Relaxed surfaces of Lu4Hf3O12 (P-1)

Miller indices refer to the conventional cell with roughly a = 6.2 Å, b = 6.2 Å, c = 6.4 Å, alpha = 99.9°, beta = 98.5°, gamma = 99.6°. A slab's termination, or an adsorbate's site, needn't be the most stable one. Unless it was free, the lattice is the bulk crystal's, which may come from another functional.

A (111) slab (12 Hf, 16 Lu and 48 O atoms), relaxed in r2SCAN:
76
Lattice="9.5351 0 0 4.6693 8.4111 0 0 0 26.6586" pbc="T T F"
O 6.029 4.399 7.919
O 2.837 3.596 7.979
O 5.514 1.174 8.07
O 12.934 6.998 8.201
O 6.545 8.324 8.232
O 8.646 1.848 8.338
Hf 7.314 0.355 8.662
Lu 1.397 1.989 8.719
Hf 4.722 3.054 8.731
Lu 5.519 6.441 8.701
Lu 8.578 8.084 9.039
Lu 7.897 3.898 9.053
Hf 11.767 5.359 9.1
O 10.58 7.166 9.241
O 10.149 4.074 9.337
O 7.575 6.05 9.469
O 3.518 1.673 9.806
O 4.079 4.832 9.858
O 6.297 2.878 10.13
O 7.733 0.366 10.619
O 1.076 1.695 10.848
O 5.457 6.98 10.91
O 11.396 5.569 11.163
O 8.208 4.293 11.318
O 8.591 7.686 11.287
Hf 7.263 6.134 11.555
Lu 10.258 3.713 11.66
Lu 10.833 7.632 11.668
Hf 9.478 0.286 11.845
Lu 3.213 1.299 11.951
Lu 3.879 5.295 12.024
Hf 6.807 2.815 12.109
O 5.484 1.279 12.346
O 2.803 3.367 12.436
O 5.899 4.663 12.391
O 8.65 2.008 12.766
O 12.993 7.328 12.829
O 1.57 0.146 13.072
O 7.773 6.109 13.587
O 10.554 7.338 13.829
O 10.228 4.247 13.893
O 6.539 2.887 14.222
O 3.444 1.592 14.267
O 3.858 4.976 14.313
Hf 2.535 3.439 14.55
Lu 5.464 0.959 14.635
Lu 6.13 4.955 14.708
Hf 9.399 5.969 14.813
Lu 8.619 2.541 14.999
Lu 12.714 7.033 14.99
Hf 2.079 0.121 15.104
O 1.134 1.961 15.341
O 5.421 6.98 15.371
O 7.481 0.685 15.496
O 8.555 7.685 15.749
O 8.267 4.559 15.81
O 11.144 5.888 16.039
O 3.046 3.376 16.529
O 5.263 1.423 16.801
O 5.824 4.582 16.852
O 1.767 0.204 17.19
O 8.728 2.181 17.322
O 12.966 7.499 17.418
Hf 7.111 0.895 17.559
Lu 1.445 2.356 17.606
Lu 5.434 6.581 17.619
Hf 4.621 3.201 17.928
Lu 7.946 4.265 17.94
Hf 11.563 5.9 17.997
Lu 8.493 8.224 17.958
O 10.231 4.406 18.321
O 7.467 6.341 18.426
O 10.612 7.668 18.458
O 3.828 5.08 18.589
O 3.313 1.856 18.74
O 6.506 2.659 18.679

A (01-2) slab (12 Hf, 16 Lu and 48 O atoms), relaxed in r2SCAN:
76
Lattice="6.2365 0 0 3.0398 12.6998 0 0 0 26.2963" pbc="T T F"
O 3.958 7.389 7.65
O 7.054 5.464 7.804
O 4.303 3.524 7.915
O 7.296 8.884 7.991
O 4.293 0.284 8.095
O 0.67 1.995 8.192
Lu 3.074 5.44 8.334
Lu 2.911 1.921 8.538
Hf 6.149 3.929 8.716
Lu 5.969 7.316 8.652
Lu 6.523 10.846 8.706
Hf 6.165 0.129 8.778
Hf 2.939 8.746 8.763
O 8.78 10.854 8.761
O 4.972 12.44 9.133
O 4.875 9.292 9.283
O 2.084 3.898 9.527
O 4.975 5.518 9.552
O 2.39 7.015 9.714
O 3.219 1.833 10.639
O 5.938 0.196 10.761
O 6.127 3.434 10.789
O 6.498 10.822 10.882
O 6.287 7.585 11.009
O 2.645 9.294 11.141
Lu 2.185 0.034 11.33
Hf 1.979 3.467 11.479
Lu 4.905 9.172 11.482
Lu 5.349 5.462 11.681
Hf 1.959 7.299 11.678
Hf 8.26 11.212 11.824
Lu 5.039 1.965 11.922
O 1.349 5.379 11.996
O 3.956 7.109 12.215
O 3.807 3.849 12.326
O 1.274 1.751 12.511
O 4.087 11.255 12.479
O 4.009 0.059 12.624
O 5.215 9.204 13.672
O 7.95 7.512 13.785
O 8.178 10.708 13.817
O 5.418 5.415 13.97
O 5.268 2.155 14.081
O 1.64 3.884 14.3
Lu 4.186 7.299 14.374
Hf 4.004 10.751 14.472
Hf 1.029 1.965 14.618
Lu 3.875 3.801 14.615
Lu 4.319 0.091 14.814
Hf 7.246 5.797 14.817
Lu 7.039 9.23 14.966
O 3.383 12.669 15.156
O 2.937 1.678 15.287
O 5.767 11.141 15.415
O 3.097 5.829 15.507
O 3.286 9.067 15.535
O 6.006 7.43 15.657
O 0.598 2.249 16.583
O 4.25 3.746 16.744
O 7.14 5.365 16.769
O 7.389 12.671 17.014
O 7.293 9.523 17.164
Hf 6.286 0.517 17.533
Hf 3.059 9.134 17.518
O 3.484 11.109 17.535
Lu 3.256 1.948 17.644
Hf 3.076 5.335 17.58
Lu 5.741 11.117 17.59
Lu 6.314 7.343 17.758
Lu 6.151 3.823 17.963
O 2.319 7.269 18.104
O 4.931 8.979 18.201
O 1.928 0.38 18.305
O 4.922 5.739 18.381
O 2.171 3.799 18.492
O 5.267 1.874 18.646

A (1-20) slab (12 Hf, 16 Lu and 48 O atoms), relaxed in r2SCAN:
76
Lattice="6.4379 0 0 2.9685 12.6581 0 0 0 25.9918" pbc="T T F"
O 5.135 12.453 7.596
O 5.186 9.007 7.796
O 8.248 11.15 7.899
O 5.275 1.477 7.98
O 1.71 7.258 7.99
O 5.356 5.684 8.065
Hf 4.193 10.735 8.424
Lu 3.904 7.319 8.453
Hf 4.007 0 8.569
Lu 7.347 9.279 8.58
Lu 0.896 1.416 8.707
Lu 4.558 3.495 8.67
Hf 7.262 5.551 8.715
O 6.788 3.581 8.884
O 2.961 1.898 9.132
O 2.893 5.094 9.272
O 3.08 9.274 9.389
O 5.993 10.874 9.481
O 3.599 12.162 9.762
O 4.316 7.11 10.549
O 6.962 5.829 10.626
O 4.443 0.235 10.722
O 4.48 3.501 10.806
O 7.21 8.704 10.772
O 0.718 1.858 10.993
Lu 2.956 1.85 11.34
Hf 3.35 5.32 11.293
Lu 2.913 8.808 11.529
Hf 6.379 0.007 11.566
Lu 6.476 3.851 11.581
Lu 6.446 10.779 11.59
Hf 6.015 7.362 11.726
O 8.621 10.824 12.057
O 2.185 3.908 12.235
O 4.98 9.137 12.153
O 4.973 12.403 12.258
O 2.422 6.794 12.421
O 5.053 5.51 12.481
O 3.406 1.733 13.511
O 6.036 0.449 13.571
O 6.454 7.498 13.733
O 6.273 3.335 13.757
O 6.446 10.764 13.839
O 2.805 9.077 13.935
Hf 5.412 12.539 14.266
Lu 1.983 3.392 14.411
Hf 2.08 7.236 14.425
Lu 4.98 9.122 14.402
Lu 8.513 11.093 14.463
Hf 5.109 1.923 14.699
Lu 5.502 5.393 14.651
O 1.303 5.385 14.999
O 3.979 3.742 15.186
O 4.217 11.197 15.22
O 4.016 7.008 15.27
O 4.143 0.132 15.443
O 1.496 1.414 15.366
O 7.827 7.739 16.23
O 5.434 9.027 16.511
O 8.346 10.627 16.603
O 5.565 2.149 16.719
O 5.497 5.345 16.86
O 1.67 3.662 17.108
Hf 1.197 1.692 17.277
Lu 3.901 3.748 17.322
Lu 7.562 5.827 17.285
Hf 4.451 7.242 17.423
Lu 4.08 10.621 17.412
Lu 7.523 12.582 17.538
Hf 7.234 9.166 17.567
O 3.102 1.559 17.927
O 3.183 5.766 18.011
O 3.278 12.643 18.002
O 3.179 8.751 18.093
O 6.241 10.894 18.196
O 6.292 7.448 18.396

A (20-1) slab (12 Hf, 16 Lu and 48 O atoms), relaxed in r2SCAN:
76
Lattice="6.2587 0 0 3.0262 13.0313 0 0 0 26.1277" pbc="T T F"
O 0.136 0.029 7.706
O 3.168 1.817 7.728
O 6.132 11.062 7.854
O 6.353 3.576 7.992
O 5.86 8.232 8.133
O 3.041 9.275 8.175
Lu 7.262 13.005 8.302
Lu 1.179 1.723 8.616
Hf 7.293 9.613 8.613
Lu 4.053 11.372 8.63
Hf 4.118 7.543 8.724
Lu 4.319 3.292 8.753
Hf 7.076 5.209 8.932
O 2.131 6.765 8.97
O 5.019 5.647 9.09
O 2.34 3.924 9.389
O 8.159 11.358 9.495
O 5.12 1.49 9.608
O 2.223 0.035 9.667
O 7.094 9.154 10.561
O 4.209 7.706 10.654
O 4.235 10.891 10.819
O 7.052 5.247 10.948
O 0.963 2.331 11.097
O 4.362 3.648 11.169
Lu 1.939 7.368 11.327
Hf 2.296 3.799 11.51
Hf 5.321 1.754 11.596
Lu 5.039 5.784 11.601
Lu 8.394 10.871 11.58
Hf 5.014 12.731 11.634
Lu 5.221 9.316 11.877
O 9.216 12.934 12.042
O 3.332 1.248 12.096
O 2.986 5.718 12.332
O 6.379 11.291 12.267
O 2.872 8.953 12.488
O 6.294 7.446 12.574
O 5.462 2.045 13.639
O 2.04 3.552 13.554
O 5.348 5.28 13.796
O 4.981 12.738 13.861
O 5.002 9.75 14.032
O 8.403 11.095 14.086
Lu 3.113 1.682 14.25
Lu 6.198 0.128 14.548
Lu 3.295 5.214 14.527
Hf 3.013 9.244 14.532
Hf 6.346 11.299 14.494
Hf 6.038 7.199 14.617
Lu 6.395 3.63 14.801
O 3.972 7.35 14.959
O 7.372 8.667 15.031
O 7.541 5.751 15.18
O 4.1 0.107 15.309
O 4.125 3.292 15.474
O 1.24 1.844 15.566
O 3.214 9.508 16.519
O 6.111 10.964 16.461
O 3.202 12.671 16.633
O 5.994 7.074 16.739
O 3.315 5.351 17.037
O 6.203 4.233 17.157
Hf 7.517 5.789 17.196
Hf 4.216 3.455 17.404
Lu 4.015 7.706 17.374
Hf 1.041 1.385 17.515
Lu 7.155 9.275 17.511
Lu 7.307 12.657 17.497
Lu 4.098 11.024 17.826
O 5.293 1.723 17.953
O 2.474 2.766 17.995
O 1.981 7.423 18.136
O 5.228 12.967 18.273
O 5.166 9.181 18.4
O 8.198 10.969 18.422
